Relaxed structures from a DFT study of Ir on Pt's site at the coherent twin boundary on (111) in Pt (Fm-3m)

They can include metastable forms and reference structures, such as a clean host or a free molecule. Learned potentials proposed many of the starting structures, and made any amorphous part.

A guest at one site (IrPt191), relaxed in r2SCAN:
192
Lattice="8.3613 -4.8274 0 0 9.6548 0 0 0 36.4897" pbc="T T T"
Pt 5.564 -3.212 2.241
Pt 1.382 -0.798 2.217
Pt 4.175 -0.798 2.236
Pt 6.965 -0.812 2.236
Pt 0 1.596 2.217
Pt 2.798 1.615 2.241
Pt 5.582 1.611 2.236
Pt 1.396 4.015 2.236
Pt 4.186 4.029 2.236
Pt 6.979 4.029 2.217
Pt 0 6.425 2.241
Pt 2.779 6.438 2.236
Pt 6.965 -4.022 4.503
Pt 2.777 -1.603 4.502
Pt 5.566 -1.607 4.513
Pt 1.396 0.806 4.503
Pt 4.187 0.811 4.513
Pt 6.97 0.796 4.513
Pt 0 3.206 4.502
Pt 2.795 3.221 4.513
Pt 5.585 3.224 4.502
Pt 1.391 5.624 4.513
Pt 4.175 5.638 4.513
Pt 0 8.043 4.503
Pt 4.179 -2.413 6.784
Pt 6.967 -2.414 6.778
Pt 0 0 6.774
Pt 2.787 0.001 6.778
Pt 5.574 0 6.785
Pt 1.394 2.414 6.778
Pt 4.183 2.415 6.784
Pt 6.968 2.413 6.778
Pt 0 4.825 6.784
Pt 2.787 4.827 6.785
Pt 5.574 4.828 6.778
Pt 1.393 7.241 6.778
Pt 5.577 -3.22 9.084
Pt 1.393 -0.805 9.08
Pt 4.181 -0.806 9.084
Pt 6.968 -0.803 9.084
Pt 0 1.609 9.08
Pt 2.784 1.608 9.084
Pt 5.573 1.609 9.084
Pt 1.393 4.024 9.084
Pt 4.18 4.022 9.084
Pt 6.968 4.023 9.08
Pt 0 6.44 9.084
Pt 2.788 6.437 9.084
Pt 4.181 -2.414 11.385
Pt 6.968 -2.414 11.384
Pt 0 0 11.383
Pt 2.787 0 11.384
Pt 5.574 0 11.385
Pt 1.393 2.414 11.384
Pt 4.18 2.414 11.385
Pt 6.968 2.414 11.384
Pt 0 4.828 11.385
Pt 2.787 4.827 11.385
Pt 5.574 4.827 11.384
Pt 1.394 7.241 11.384
Pt 6.968 -4.023 13.656
Pt 2.787 -1.609 13.656
Pt 5.574 -1.609 13.656
Pt 1.393 0.805 13.656
Pt 4.181 0.805 13.656
Pt 6.968 0.804 13.656
Pt 0 3.218 13.656
Pt 2.787 3.218 13.656
Pt 5.575 3.218 13.656
Pt 1.393 5.632 13.656
Pt 4.181 5.632 13.656
Pt 0 8.046 13.656
Pt 5.574 -3.218 15.931
Pt 1.393 -0.805 15.931
Pt 4.181 -0.805 15.931
Pt 6.968 -0.805 15.931
Pt 0 1.609 15.931
Pt 2.787 1.609 15.931
Pt 5.574 1.609 15.931
Pt 1.394 4.023 15.931
Pt 4.181 4.023 15.931
Pt 6.968 4.023 15.931
Pt 0 6.437 15.931
Pt 2.787 6.437 15.931
Pt 4.181 -2.414 18.208
Pt 6.968 -2.414 18.208
Pt 0 0 18.208
Pt 2.787 0 18.208
Pt 5.574 0 18.208
Pt 1.394 2.414 18.208
Pt 4.181 2.414 18.208
Pt 6.968 2.414 18.208
Pt 0 4.827 18.208
Pt 2.787 4.827 18.208
Pt 5.574 4.827 18.208
Pt 1.394 7.241 18.208
Pt 6.968 -4.023 20.484
Pt 2.787 -1.609 20.484
Pt 5.574 -1.609 20.484
Pt 1.393 0.805 20.484
Pt 4.181 0.805 20.484
Pt 6.968 0.805 20.484
Pt 0 3.218 20.484
Pt 2.787 3.218 20.484
Pt 5.574 3.218 20.484
Pt 1.394 5.632 20.484
Pt 4.181 5.632 20.484
Pt 0 8.046 20.484
Pt 5.575 -3.218 22.759
Pt 1.393 -0.805 22.76
Pt 4.181 -0.805 22.759
Pt 6.968 -0.804 22.759
Pt 0 1.609 22.76
Pt 2.787 1.609 22.759
Pt 5.574 1.609 22.759
Pt 1.393 4.023 22.759
Pt 4.181 4.023 22.759
Pt 6.968 4.023 22.76
Pt 0 6.437 22.759
Pt 2.787 6.437 22.759
Pt 4.18 -2.414 25.03
Pt 6.968 -2.414 25.031
Pt 0 0 25.033
Pt 2.787 0 25.031
Pt 5.574 0 25.03
Pt 1.394 2.413 25.031
Pt 4.181 2.414 25.03
Pt 6.968 2.414 25.031
Pt 0 4.827 25.03
Pt 2.787 4.827 25.03
Pt 5.574 4.828 25.031
Pt 1.393 7.241 25.031
Pt 6.968 -4.023 27.336
Pt 2.784 -1.608 27.332
Pt 5.573 -1.609 27.332
Pt 1.393 0.805 27.336
Pt 4.181 0.806 27.332
Pt 6.968 0.803 27.332
Pt 0 3.215 27.332
Pt 2.788 3.218 27.332
Pt 5.577 3.22 27.332
Pt 1.393 5.631 27.332
Pt 4.18 5.633 27.332
Pt 0 8.046 27.336
Pt 4.183 -2.415 29.631
Pt 6.968 -2.413 29.637
Pt 0 0 29.641
Pt 2.787 -0.001 29.637
Pt 5.574 0 29.631
Pt 1.393 2.414 29.637
Pt 4.179 2.413 29.631
Pt 6.967 2.414 29.637
Pt 0 4.83 29.631
Pt 2.787 4.827 29.631
Pt 5.574 4.827 29.637
Pt 1.394 7.241 29.637
Pt 5.585 -3.224 31.914
Pt 1.396 -0.806 31.913
Pt 4.187 -0.811 31.902
Pt 6.97 -0.796 31.902
Pt 0 1.612 31.913
Pt 2.777 1.603 31.914
Pt 5.566 1.607 31.902
Pt 1.391 4.031 31.902
Pt 4.175 4.017 31.902
Pt 6.965 4.022 31.913
Pt 0 6.448 31.914
Pt 2.795 6.434 31.902
Pt 6.979 -4.029 34.198
Pt 2.798 -1.615 34.175
Pt 5.582 -1.611 34.179
Pt 1.382 0.798 34.198
Pt 4.175 0.798 34.179
Pt 6.965 0.812 34.179
Pt 0 3.23 34.175
Pt 2.779 3.217 34.179
Pt 5.564 3.212 34.175
Pt 1.396 5.64 34.179
Pt 4.186 5.626 34.179
Pt 0 8.059 34.198
Pt 4.181 -2.414 36.453
Pt 6.976 -2.428 36.453
Ir 0 0 36.453
Pt 2.77 0 36.453
Pt 5.574 0 36.453
Pt 1.385 2.399 36.453
Pt 4.181 2.414 36.453
Pt 6.976 2.428 36.453
Pt 0 4.827 36.453
Pt 2.787 4.827 36.453
Pt 5.591 4.827 36.453
Pt 1.385 7.256 36.453
